Relaxed structures: I4/mcm Mo5Ge3(110) on Pm-3m RuAl(110)

2 cells of Mo5Ge3(110) on 6 of RuAl(110), with [001] along [1-11]; the film is strained by +5.0% and +4.2% in the plane and −3.1% along its normal. The learned potential PET-MAD placed the film on the substrate, for up to three pairs of terminations. DFT then relaxed up to 6 Å on each side of the interface, with the rest of the substrate held and the rest of the film rigid, and the same atoms of each slab alone.

The interface (36 Al, 24 Ge, 40 Mo and 36 Ru atoms), relaxed in r2SCAN+rVV10:
136
Lattice="2.9786 4.2124 0 -11.9146 8.4249 0 0 0 38.4" pbc="T T F"
Ru -2.975 2.103 6.882
Ru 0.003 2.103 6.882
Al -4.465 4.21 6.916
Al -1.486 4.21 6.916
Al 1.493 4.21 6.916
Ru -8.933 6.316 6.882
Ru -5.954 6.316 6.882
Ru -2.975 6.316 6.882
Al -10.422 8.422 6.916
Al -7.443 8.422 6.916
Al -4.465 8.422 6.916
Ru -8.933 10.528 6.882
Al -1.487 2.102 8.954
Ru -2.977 4.208 8.988
Ru 0.002 4.208 8.988
Al -7.445 6.315 8.954
Al -4.466 6.315 8.954
Al -1.487 6.315 8.954
Ru -8.934 8.421 8.988
Ru -5.955 8.421 8.988
Ru -2.977 8.421 8.988
Al -10.423 10.527 8.954
Al -7.445 10.527 8.954
Ru -8.934 12.633 8.988
Ru -2.977 2.105 11.057
Ru 0.002 2.105 11.057
Al -4.467 4.211 11.073
Al -1.488 4.211 11.073
Al 1.491 4.211 11.073
Ru -8.934 6.317 11.057
Ru -5.956 6.317 11.057
Ru -2.977 6.317 11.057
Al -10.424 8.423 11.073
Al -7.445 8.423 11.073
Al -4.467 8.423 11.073
Ru -8.934 10.53 11.057
Al -4.474 6.318 13.147
Al -1.479 2.091 13.18
Al 1.475 2.099 13.181
Ru -2.963 4.21 13.169
Ru -0.018 4.205 13.15
Al -7.465 6.327 13.151
Al -1.464 6.328 13.151
Ru -8.926 8.432 13.196
Ru -5.955 8.425 13.191
Ru -2.994 8.431 13.157
Al -7.427 10.53 13.205
Ru -8.924 12.625 13.172
Al -4.502 4.216 15.206
Al 1.422 4.203 15.165
Ru -2.95 6.312 15.199
Ru -2.951 2.126 15.306
Ru -0.012 2.086 15.349
Al -1.436 4.205 15.282
Ru -8.87 6.334 15.336
Ru -5.993 6.331 15.256
Al -10.411 8.407 15.284
Al -4.459 8.434 15.302
Al -7.393 8.46 15.328
Ru -8.961 10.521 15.308
Al -4.461 6.371 17.052
Al -1.51 6.256 17.234
Al -7.467 10.518 17.23
Ru -3.033 4.233 17.349
Ru 2.768 4.196 17.32
Al -10.48 10.426 17.404
Al -1.49 2.179 17.477
Ru -5.875 4.192 17.522
Al -7.208 6.373 17.508
Ru -8.863 8.338 17.505
Ru 0.057 4.244 17.585
Ru -5.745 8.525 17.837
Ge -4.44 3.515 19.404
Mo -1.704 4.365 19.394
Mo -11.095 8.267 19.381
Mo -3.922 6.267 19.459
Mo -9.057 6.574 19.496
Ge -8.789 9.776 19.469
Mo -6.912 7.976 20.131
Mo -3.774 8.838 20.182
Mo -2.441 1.861 20.314
Mo 0.968 2.684 20.373
Ge -0.458 0.498 21.528
Mo -2.241 6.452 21.627
Ge -5.095 6.725 21.627
Ge -0.905 3.953 21.709
Mo -3.646 4.35 21.719
Mo -9.575 8.502 21.721
Ge -8.317 6.004 21.775
Mo -8.04 10.64 21.759
Mo -2.38 1.816 22.922
Mo 1.052 2.578 22.921
Mo -6.439 4.644 22.964
Mo -6.845 8.118 22.961
Ge -4.434 3.205 23.93
Mo -1.733 4.523 24.01
Mo -4.09 6.199 23.962
Mo -11.567 8.357 23.951
Ge -8.881 9.552 23.958
Mo -9.189 6.633 24.051
Ge -0.69 2.21 25.032
Ge 0.804 4.314 25.001
Ge -6.643 6.42 25.001
Ge -5.158 8.529 25.032
Mo -3.26 2.444 26.044
Mo -5.565 4.077 26.039
Mo -7.728 8.763 26.044
Mo -10.033 10.396 26.039
Ge -2.917 5.366 26.109
Ge -10.364 7.473 26.109
Mo -0.489 0.464 27.078
Mo -0.885 3.943 27.077
Mo -8.331 6.049 27.077
Mo -4.957 6.783 27.078
Ge -2.366 1.827 28.369
Ge 0.995 2.583 28.365
Mo -3.658 4.315 28.391
Ge -6.452 4.69 28.365
Mo -2.175 6.423 28.39
Ge -6.834 8.146 28.369
Mo -9.622 8.53 28.39
Mo -8.126 10.633 28.391
Mo -0.357 0.376 29.649
Mo -4.825 6.694 29.649
Mo -1.009 4.032 29.654
Mo -8.456 6.138 29.654
Mo -3.249 2.45 30.636
Mo -5.568 4.085 30.633
Mo -7.717 8.768 30.636
Mo -10.036 10.403 30.633
Ge -2.912 5.367 30.823
Ge -10.358 7.473 30.823
Ge -0.683 2.212 31.538
Ge -5.151 8.531 31.538
Ge 0.808 4.322 31.557
Ge -6.639 6.428 31.557

The strained slab of I4/mcm Mo5Ge3(110) alone (24 Ge and 40 Mo atoms), relaxed in r2SCAN+rVV10:
64
Lattice="2.9786 4.2124 0 -11.9146 8.4249 0 0 0 25.6" pbc="T T F"
Ge -4.419 3.261 6.494
Ge -8.887 9.579 6.494
Mo -2 4.704 6.862
Mo -3.866 6.036 6.861
Mo -9.445 6.808 6.862
Mo -11.312 8.14 6.861
Mo -2.491 1.894 7.908
Mo 1.1 2.521 7.907
Mo -6.346 4.628 7.907
Mo -6.959 8.212 7.908
Ge -0.505 0.495 8.976
Ge -0.886 3.921 8.974
Ge -8.334 6.027 8.975
Ge -4.973 6.814 8.977
Mo -3.671 4.328 9.061
Mo -2.189 6.408 9.061
Mo -9.636 8.514 9.061
Mo -8.14 10.646 9.061
Mo -2.393 1.839 10.349
Mo -6.861 8.157 10.349
Mo 0.999 2.577 10.35
Mo -6.447 4.684 10.35
Ge -4.419 3.262 11.329
Ge -8.888 9.581 11.329
Mo -1.739 4.523 11.361
Mo -4.122 6.215 11.362
Mo -9.186 6.629 11.361
Mo -11.569 8.321 11.362
Ge -0.7 2.211 12.435
Ge 0.793 4.315 12.404
Ge -6.653 6.421 12.404
Ge -5.168 8.53 12.435
Mo -3.27 2.445 13.447
Mo -5.575 4.078 13.442
Mo -7.738 8.763 13.447
Mo -10.043 10.397 13.442
Ge -2.928 5.367 13.512
Ge -10.374 7.473 13.512
Mo -0.499 0.465 14.481
Mo -0.895 3.943 14.48
Mo -8.342 6.05 14.48
Mo -4.967 6.783 14.481
Ge -2.377 1.828 15.773
Ge 0.985 2.584 15.768
Mo -3.668 4.316 15.794
Ge -6.462 4.69 15.768
Mo -2.185 6.424 15.793
Ge -6.845 8.147 15.773
Mo -9.632 8.53 15.793
Mo -8.136 10.634 15.794
Mo -0.367 0.377 17.052
Mo -1.019 4.033 17.057
Mo -8.466 6.139 17.057
Mo -4.835 6.695 17.052
Mo -3.26 2.45 18.039
Mo -5.579 4.085 18.036
Mo -7.727 8.769 18.039
Mo -10.047 10.404 18.036
Ge -2.922 5.368 18.227
Ge -10.368 7.474 18.227
Ge -0.693 2.213 18.941
Ge -5.161 8.532 18.941
Ge 0.797 4.322 18.96
Ge -6.649 6.429 18.96

The interface (36 Al, 24 Ge, 40 Mo and 36 Ru atoms), relaxed in r2SCAN+rVV10:
136
Lattice="2.9786 4.2124 0 -11.9146 8.4249 0 0 0 38.4" pbc="T T F"
Ru -2.975 2.103 6.833
Ru 0.003 2.103 6.833
Ru -8.933 6.316 6.833
Ru -5.954 6.316 6.833
Ru -2.975 6.316 6.833
Ru -8.933 10.528 6.833
Al -4.465 4.21 6.867
Al -1.486 4.21 6.867
Al 1.493 4.21 6.867
Al -10.422 8.422 6.867
Al -7.443 8.422 6.867
Al -4.465 8.422 6.867
Al -1.487 2.102 8.905
Ru -2.977 4.208 8.939
Ru 0.002 4.208 8.939
Al -7.445 6.315 8.905
Al -4.466 6.315 8.905
Al -1.487 6.315 8.905
Ru -8.934 8.421 8.939
Ru -5.955 8.421 8.939
Ru -2.977 8.421 8.939
Al -10.423 10.527 8.905
Al -7.445 10.527 8.905
Ru -8.934 12.633 8.939
Ru -2.977 2.105 11.008
Ru 0.002 2.105 11.008
Al -4.467 4.211 11.024
Al -1.488 4.211 11.024
Al 1.491 4.211 11.024
Ru -8.934 6.317 11.008
Ru -5.956 6.317 11.008
Ru -2.977 6.317 11.008
Al -10.424 8.423 11.024
Al -7.445 8.423 11.024
Al -4.467 8.423 11.024
Ru -8.934 10.53 11.008
Ru -0.01 0.011 13.127
Al -1.5 2.104 13.116
Al -7.442 6.315 13.123
Al -4.483 6.309 13.1
Al -1.478 6.318 13.116
Ru -8.939 8.421 13.106
Ru -5.953 8.426 13.106
Ru -2.967 8.411 13.127
Al -10.409 10.538 13.101
Al -7.45 10.532 13.123
Ru -2.968 4.209 13.154
Ru -0.01 4.212 13.154
Ru 0.03 2.12 15.191
Ru -5.952 6.323 15.233
Ru -3.009 6.303 15.19
Al -10.446 8.406 15.187
Al -7.447 8.424 15.172
Al -4.448 8.441 15.187
Ru -8.941 10.525 15.233
Ru -5.958 10.53 15.234
Al -4.463 4.199 15.277
Al -1.49 4.211 15.33
Al 1.484 4.224 15.277
Ru 0 6.317 15.262
Al -1.367 2.161 17.133
Al -1.614 6.263 17.132
Al 1.48 2.092 17.237
Al -4.46 6.33 17.238
Al -7.445 6.31 17.297
Ru -8.958 8.41 17.31
Ru -5.937 8.438 17.31
Al -7.45 10.538 17.298
Ru -11.854 8.422 17.422
Ru -3.043 8.425 17.422
Ru -3.061 4.199 17.656
Ru 0.082 4.225 17.658
Ge -0.004 6.32 19.049
Ge -7.449 8.427 19.192
Ge 2.121 3.263 19.512
Ge -5.113 5.165 19.514
Mo -0.346 1.865 19.625
Mo -2.641 6.558 19.626
Mo -4.702 8.105 19.607
Mo -10.199 8.742 19.608
Mo -7.191 6.399 20.74
Mo -7.72 10.452 20.741
Mo -3.16 3.968 20.752
Mo 0.166 4.459 20.752
Mo -0.024 0.054 21.938
Mo 1.489 2.108 21.931
Mo -4.479 6.321 21.932
Ge -9.122 8.1 21.914
Mo -2.964 8.376 21.938
Ge -5.786 8.749 21.911
Ge -1.273 2.474 21.952
Ge -1.72 5.951 21.955
Mo -7.263 6.664 23.238
Mo -7.643 10.183 23.239
Mo -3.176 3.838 23.284
Mo 0.184 4.585 23.284
Ge 2.228 3.161 24.213
Ge -5.218 5.267 24.213
Mo -0.418 1.873 24.279
Mo -2.573 6.555 24.281
Mo -4.886 8.192 24.279
Mo -10.02 8.661 24.281
Ge -1.496 4.213 25.291
Ge -0.003 6.316 25.323
Ge -7.45 8.422 25.323
Ge -5.964 10.532 25.291
Mo 1.074 3.971 26.335
Mo -4.065 4.448 26.329
Mo -6.373 6.077 26.335
Mo -8.533 10.766 26.329
Ge 0.736 1.055 26.4
Ge -3.732 7.374 26.4
Mo -1.305 2.446 27.366
Mo -1.695 5.976 27.362
Mo -9.142 8.083 27.362
Mo -5.773 8.764 27.366
Ge -3.129 3.87 28.646
Ge 0.13 4.557 28.647
Ge -7.316 6.664 28.647
Ge -7.597 10.188 28.646
Mo 1.435 2.142 28.68
Mo -4.432 6.287 28.679
Mo -3.033 8.461 28.68
Mo -8.9 12.606 28.679
Mo -1.325 2.241 29.958
Mo -1.674 6.185 29.951
Mo -9.12 8.291 29.951
Mo -5.793 8.56 29.958
Mo 1.133 3.914 30.843
Mo -4.121 4.51 30.842
Mo -6.314 6.02 30.843
Mo -8.589 10.829 30.842
Ge 0.732 1.051 31.108
Ge -3.736 7.37 31.108
Ge -1.495 4.215 31.578
Ge -5.963 10.533 31.578

The strained slab of I4/mcm Mo5Ge3(110) alone (24 Ge and 40 Mo atoms), relaxed in r2SCAN+rVV10:
64
Lattice="2.9786 4.2124 0 -11.9146 8.4249 0 0 0 25.6" pbc="T T F"
Ge -0.016 6.322 6.556
Ge -7.463 8.428 6.607
Ge 2.204 3.175 6.977
Ge -5.217 5.256 6.977
Mo -0.392 1.816 7.275
Mo -2.617 6.615 7.275
Mo -4.829 8.099 7.285
Mo -10.096 8.758 7.285
Mo -3.165 4.1 8.172
Mo 0.153 4.333 8.172
Mo -7.274 6.408 8.172
Mo -7.652 10.45 8.172
Mo -0.065 0.053 9.437
Mo -4.527 6.368 9.434
Mo -2.947 8.38 9.438
Mo -10.399 10.49 9.435
Ge -1.358 2.459 9.473
Ge -1.656 5.973 9.475
Ge -9.092 8.082 9.466
Ge -5.837 8.775 9.464
Mo -3.186 3.897 10.746
Mo 0.174 4.534 10.746
Mo -7.273 6.635 10.739
Mo -7.653 10.222 10.739
Ge 2.218 3.165 11.715
Ge -5.228 5.271 11.715
Mo -0.428 1.877 11.781
Mo -2.583 6.559 11.783
Mo -4.896 8.195 11.781
Mo -10.03 8.665 11.783
Ge -1.506 4.216 12.793
Ge -0.013 6.319 12.825
Ge -7.46 8.425 12.825
Ge -5.974 10.535 12.793
Mo 1.064 3.974 13.837
Mo -4.075 4.451 13.832
Mo -6.383 6.08 13.837
Mo -8.543 10.77 13.832
Ge 0.726 1.059 13.902
Ge -3.742 7.377 13.902
Mo -1.315 2.449 14.868
Mo -1.705 5.98 14.864
Mo -9.152 8.086 14.864
Mo -5.783 8.768 14.868
Ge -3.139 3.873 16.148
Ge 0.12 4.561 16.149
Ge -7.327 6.667 16.149
Ge -7.607 10.192 16.148
Mo 1.425 2.146 16.182
Mo -4.442 6.291 16.181
Mo -3.043 8.464 16.182
Mo -8.91 12.609 16.181
Mo -1.335 2.245 17.46
Mo -1.684 6.189 17.453
Mo -9.13 8.295 17.453
Mo -5.803 8.563 17.46
Mo 1.123 3.917 18.345
Mo -4.131 4.513 18.344
Mo -6.324 6.023 18.345
Mo -8.599 10.832 18.344
Ge 0.722 1.054 18.611
Ge -3.746 7.373 18.611
Ge -1.505 4.218 19.081
Ge -5.973 10.537 19.081

The interface (36 Al, 24 Ge, 40 Mo and 36 Ru atoms), relaxed in r2SCAN+rVV10:
136
Lattice="2.9786 4.2124 0 -11.9146 8.4249 0 0 0 38.4" pbc="T T F"
Ru -2.975 2.103 6.939
Ru 0.003 2.103 6.939
Ru -8.933 6.316 6.939
Ru -5.954 6.316 6.939
Ru -2.975 6.316 6.939
Ru -8.933 10.528 6.939
Al -4.465 4.21 6.972
Al -1.486 4.21 6.972
Al 1.493 4.21 6.972
Al -10.422 8.422 6.972
Al -7.443 8.422 6.972
Al -4.465 8.422 6.972
Al -1.487 2.102 9.01
Ru -2.977 4.208 9.044
Ru 0.002 4.208 9.044
Al -7.445 6.315 9.01
Al -4.466 6.315 9.01
Al -1.487 6.315 9.01
Ru -8.934 8.421 9.044
Ru -5.955 8.421 9.044
Ru -2.977 8.421 9.044
Al -10.423 10.527 9.01
Al -7.445 10.527 9.01
Ru -8.934 12.633 9.044
Ru -2.977 2.105 11.114
Ru 0.002 2.105 11.114
Al -4.467 4.211 11.129
Al -1.488 4.211 11.129
Al 1.491 4.211 11.129
Ru -8.934 6.317 11.114
Ru -5.956 6.317 11.114
Ru -2.977 6.317 11.114
Al -10.424 8.423 11.129
Al -7.445 8.423 11.129
Al -4.467 8.423 11.129
Ru -8.934 10.53 11.114
Al -1.494 2.104 13.213
Ru -2.979 4.217 13.234
Ru -0.005 4.214 13.224
Al -7.438 6.321 13.235
Al -4.474 6.312 13.235
Al -1.49 6.325 13.192
Ru -11.906 8.42 13.224
Ru -8.932 8.417 13.234
Al -10.417 10.53 13.213
Al -7.443 10.521 13.192
Ru -5.947 8.421 13.254
Ru -2.986 8.426 13.254
Ru 0.001 2.105 15.287
Al -1.526 4.181 15.337
Al 1.491 4.211 15.311
Ru -2.933 6.335 15.318
Ru -0.046 6.288 15.311
Al -10.386 8.453 15.337
Ru -6 10.511 15.318
Ru -8.887 10.559 15.311
Al -4.433 4.229 15.359
Ru -5.956 6.317 15.371
Al -7.479 8.405 15.359
Al -4.467 8.423 15.405
Al -1.6 2.082 17.232
Al -10.311 10.552 17.232
Al -7.584 6.32 17.27
Al -4.328 6.315 17.27
Al -1.467 6.284 17.42
Al -7.466 10.564 17.42
Ru 0.029 0.113 17.509
Ru -0.026 4.097 17.509
Ru -5.879 4.233 17.581
Ru -6.033 8.4 17.581
Ru -2.931 4.213 17.651
Ru -8.98 8.422 17.651
Ge -5.956 6.318 19.238
Ge 0.002 2.105 19.278
Ge 1.491 4.211 19.424
Ge -4.467 8.425 19.37
Ge -3.757 3.224 19.807
Ge -8.155 9.411 19.808
Mo -1.257 4.512 19.919
Mo -10.655 8.124 19.92
Mo -3.243 6.052 19.962
Mo -8.669 6.583 19.961
Mo -5.633 4.579 21.132
Mo -6.277 8.056 21.132
Mo -1.804 1.933 21.156
Mo -10.108 10.703 21.157
Ge 0.202 0.319 22.316
Ge -0.2 3.89 22.315
Mo -2.972 4.242 22.311
Ge -7.693 5.94 22.337
Mo -1.488 6.316 22.294
Ge -4.219 6.694 22.339
Mo -8.939 8.395 22.311
Mo -7.445 10.533 22.294
Mo -1.673 1.759 23.683
Mo 1.672 2.449 23.684
Mo -5.754 4.585 23.686
Mo -6.161 8.05 23.685
Ge -3.722 3.159 24.608
Ge -8.19 9.477 24.608
Mo -1.075 4.447 24.674
Mo -3.389 6.082 24.676
Mo -8.522 6.554 24.674
Mo -10.836 8.188 24.676
Ge -0.004 2.107 25.718
Ge 1.49 4.211 25.687
Ge -5.957 6.317 25.687
Ge -4.472 8.425 25.718
Mo -4.878 3.971 26.747
Mo -9.346 10.29 26.747
Mo -2.571 2.346 26.751
Ge -2.232 5.265 26.764
Ge -9.678 7.371 26.764
Mo -7.038 8.665 26.751
Mo -0.237 3.874 27.751
Mo -7.684 5.981 27.751
Mo -4.231 6.644 27.75
Mo -11.678 8.75 27.75
Ge -1.635 1.697 29.1
Ge 1.628 2.502 29.097
Mo -2.974 4.209 29.053
Ge -5.819 4.608 29.097
Mo -1.49 6.323 29.053
Ge -6.103 8.016 29.1
Mo -8.937 8.429 29.053
Mo -7.442 10.528 29.053
Mo -4.128 6.573 30.246
Mo -11.575 8.679 30.246
Mo -0.338 3.951 30.251
Mo -7.785 6.057 30.251
Mo -2.776 2.505 31.194
Mo -4.675 3.824 31.191
Mo -7.243 8.823 31.194
Mo -9.143 10.143 31.191
Ge -2.228 5.266 31.482
Ge -9.675 7.372 31.482

The strained slab of I4/mcm Mo5Ge3(110) alone (24 Ge and 40 Mo atoms), relaxed in r2SCAN+rVV10:
64
Lattice="2.9786 4.2124 0 -11.9146 8.4249 0 0 0 25.6" pbc="T T F"
Ge -0.001 2.106 6.59
Ge 1.489 4.212 6.622
Ge -5.958 6.318 6.622
Ge -4.469 8.425 6.59
Ge -3.725 3.16 7.337
Ge -8.193 9.479 7.337
Mo -1.154 4.497 7.554
Mo -3.317 6.036 7.553
Mo -8.6 6.603 7.554
Mo -10.764 8.143 7.553
Mo -1.766 1.796 8.568
Mo -5.683 4.523 8.568
Mo -6.234 8.115 8.568
Mo -10.151 10.842 8.568
Ge 0.226 0.359 9.818
Ge -0.228 3.853 9.816
Mo -2.984 4.216 9.794
Ge -7.674 5.959 9.816
Mo -1.485 6.316 9.794
Ge -4.242 6.678 9.818
Mo -8.932 8.422 9.794
Mo -7.452 10.535 9.794
Mo -1.669 1.719 11.126
Mo 1.667 2.493 11.127
Mo -5.78 4.599 11.127
Mo -6.137 8.038 11.126
Ge -3.723 3.16 12.087
Ge -8.191 9.479 12.087
Mo -1.076 4.449 12.153
Mo -3.39 6.084 12.156
Mo -8.523 6.555 12.153
Mo -10.837 8.19 12.156
Ge -0.005 2.108 13.197
Ge 1.489 4.212 13.166
Ge -5.958 6.319 13.166
Ge -4.473 8.427 13.197
Mo -2.572 2.348 14.231
Mo -4.879 3.973 14.226
Ge -2.233 5.267 14.243
Ge -9.68 7.373 14.243
Mo -7.04 8.666 14.231
Mo -9.347 10.291 14.226
Mo -0.238 3.876 15.23
Mo -7.685 5.982 15.23
Mo -4.232 6.646 15.229
Mo -11.679 8.752 15.229
Mo -2.976 4.211 16.533
Mo -1.491 6.324 16.532
Mo -8.938 8.431 16.532
Mo -7.444 10.529 16.533
Ge -1.636 1.699 16.579
Ge 1.626 2.503 16.576
Ge -5.82 4.61 16.576
Ge -6.104 8.017 16.579
Mo -0.34 3.953 17.73
Mo -7.786 6.059 17.73
Mo -4.129 6.575 17.726
Mo -11.576 8.681 17.726
Mo -2.777 2.507 18.673
Mo -4.676 3.826 18.67
Mo -7.245 8.825 18.673
Mo -9.144 10.144 18.67
Ge -2.229 5.267 18.962
Ge -9.676 7.373 18.962
